Relaxed structures: In0.1875Ga0.8125As/AlP0.625Sb0.375 on AlP0.625Sb0.375(001)

Each layer is strained to the substrate's lattice, and an alloy is one quasirandom cell.

Bulk In0.1875Ga0.8125As, strained in its (001) plane (In0.1875Ga0.8125As), relaxed in r2SCAN+rVV10:
{"group": "Pmm2", "cell": {"a": 8.098, "b": 8.098, "c": 11.484}, "sites": [["As", "2e", 0.2517, 0, 0.1849], ["As", "2e", 0.2626, 0, 0.6928], ["As", "2f", 0.2609, 0.5, 0.6948], ["As", "2f", 0.2628, 0.5, 0.1924], ["As", "2g", 0, 0.2392, 0.9303], ["As", "2g", 0, 0.2499, 0.4222], ["As", "2h", 0.5, 0.2483, 0.4398], ["As", "2h", 0.5, 0.2502, 0.942], ["Ga", "1a", 0, 0, 0.0612], ["Ga", "1c", 0.5, 0, 0.0627], ["Ga", "1c", 0.5, 0, 0.5632], ["Ga", "1d", 0.5, 0.5, 0.0634], ["Ga", "1d", 0.5, 0.5, 0.5636], ["Ga", "4i", 0.2562, 0.2482, 0.815], ["Ga", "4i", 0.2564, 0.2478, 0.3101], ["In", "1a", 0, 0, 0.5623], ["In", "1b", 0, 0.5, 0.0624], ["In", "1b", 0, 0.5, 0.5623]]}

Bulk AlP0.625Sb0.375, strained in its (001) plane (AlP0.625Sb0.375), relaxed in r2SCAN+rVV10:
{"group": "Pm", "cell": {"a": 8.098, "b": 8.098, "c": 11.405, "beta": 90.0}, "sites": [["Al", "1a", 0.0031, 0, 0.555], ["Al", "1a", 0.0165, 0, 0.0764], ["Al", "1a", 0.4798, 0, 0.0713], ["Al", "1a", 0.5007, 0, 0.534], ["Al", "1b", 0.0011, 0.5, 0.0907], ["Al", "1b", 0.0198, 0.5, 0.568], ["Al", "1b", 0.4756, 0.5, 0.5476], ["Al", "1b", 0.4987, 0.5, 0.0849], ["Al", "2c", 0.2324, 0.2292, 0.8163], ["Al", "2c", 0.2467, 0.2479, 0.315], ["Al", "2c", 0.752, 0.2311, 0.3034], ["Al", "2c", 0.7716, 0.2498, 0.8006], ["P", "1a", 0.2426, 0, 0.9459], ["P", "1a", 0.2449, 0, 0.4302], ["P", "1a", 0.7573, 0, 0.4304], ["P", "1b", 0.2402, 0.5, 0.4284], ["P", "2c", 0.005, 0.2435, 0.1952], ["P", "2c", 0.0095, 0.2439, 0.6791], ["P", "2c", 0.4939, 0.2437, 0.1949], ["Sb", "1a", 0.7532, 0, 0.9439], ["Sb", "1b", 0.245, 0.5, 0.9436], ["Sb", "1b", 0.7544, 0.5, 0.4321], ["Sb", "1b", 0.7553, 0.5, 0.9445], ["Sb", "2c", 0.4949, 0.2434, 0.682]]}

A superlattice of the two layers (24 Al, 24 As, 20 Ga, 4 In, 17 P and 7 Sb atoms), relaxed in r2SCAN:
96
Lattice="8.0978 0 0 0 8.0978 0 0 0 34.3276" pbc="T T T"
In 0 0.003 0.621
Ga 0 4.036 0.636
Ga 4.049 0.126 0.674
Ga 4.049 3.931 0.69
As 2.029 4.025 2.092
As 6.068 4.025 2.092
As 2.118 0.026 2.158
As 5.98 0.026 2.158
Ga 2.082 6.061 3.513
Ga 6.016 6.061 3.513
Ga 2.05 2.038 3.561
Ga 6.047 2.038 3.561
As 0 6.075 4.822
As 0 2.024 4.887
As 4.049 2.036 5.037
As 4.049 6.063 5.029
Ga 4.049 -0.001 6.477
In 0 4.067 6.478
Ga 4.049 4.05 6.469
In 0 8.081 6.479
As 2.134 4.053 7.986
As 5.964 4.053 7.986
As 2.12 8.093 8.008
As 5.978 8.093 8.008
Ga 2.08 2.038 9.404
Ga 6.017 2.038 9.404
Ga 2.083 6.059 9.41
Ga 6.015 6.059 9.41
As 0 2.108 10.736
As 0 5.988 10.738
As 4.049 2.019 10.9
As 4.049 6.076 10.899
Ga 0 4.048 12.249
In 0 -0.001 12.273
Ga 4.049 4.051 12.304
Ga 4.049 8.093 12.327
As 2.017 4.05 13.704
As 6.081 4.05 13.704
As 2.106 8.091 13.81
As 5.992 8.091 13.81
Ga 2.05 2.049 15.159
Ga 6.048 2.049 15.16
Ga 2.034 6.043 15.18
Ga 6.063 6.043 15.18
As 0 2.037 16.534
As 4.049 2.055 16.615
As 4.049 6.037 16.618
As 0 6.052 16.591
Al 0 0.028 17.94
Al 0 4.011 17.997
Al 4.049 8.095 17.984
Al 4.049 4.047 18.066
P 2.001 0.019 19.27
P 6.096 0.019 19.27
P 1.996 4.024 19.357
P 6.102 4.024 19.357
Al 1.901 6.107 20.588
Al 6.196 6.107 20.588
Al 2.01 1.982 20.676
Al 6.087 1.982 20.676
P 4.049 1.935 22.001
P 0 1.972 22.007
P 0 6.142 22.017
Sb 4.049 6.117 22.096
Al 0 4.053 23.213
Al 4.049 3.839 23.386
Al 0 0.026 23.463
Al 4.049 0.17 23.63
P 1.97 0.079 24.897
P 6.128 0.079 24.897
Sb 1.967 4.004 24.928
Sb 6.131 4.004 24.928
Al 2.02 6.252 26.296
Al 6.078 6.252 26.296
Al 1.852 1.875 26.477
Al 6.246 1.875 26.477
Sb 4.049 1.958 27.939
Sb 0 6.113 27.95
Sb 4.049 6.14 27.949
P 0 1.948 27.97
Al 0 3.88 29.386
Al 0 0.137 29.505
Al 4.049 4.037 29.517
Al 4.049 0.01 29.672
P 1.987 3.993 30.778
P 6.111 3.993 30.778
P 1.966 0.046 30.898
P 6.132 0.046 30.898
Al 1.863 6.033 32.071
Al 6.234 6.033 32.071
Al 2.022 2.058 32.236
Al 6.076 2.058 32.236
P 0 2.131 33.528
P 0 5.962 33.522
Sb 4.049 6.064 33.524
P 4.049 2.039 33.572
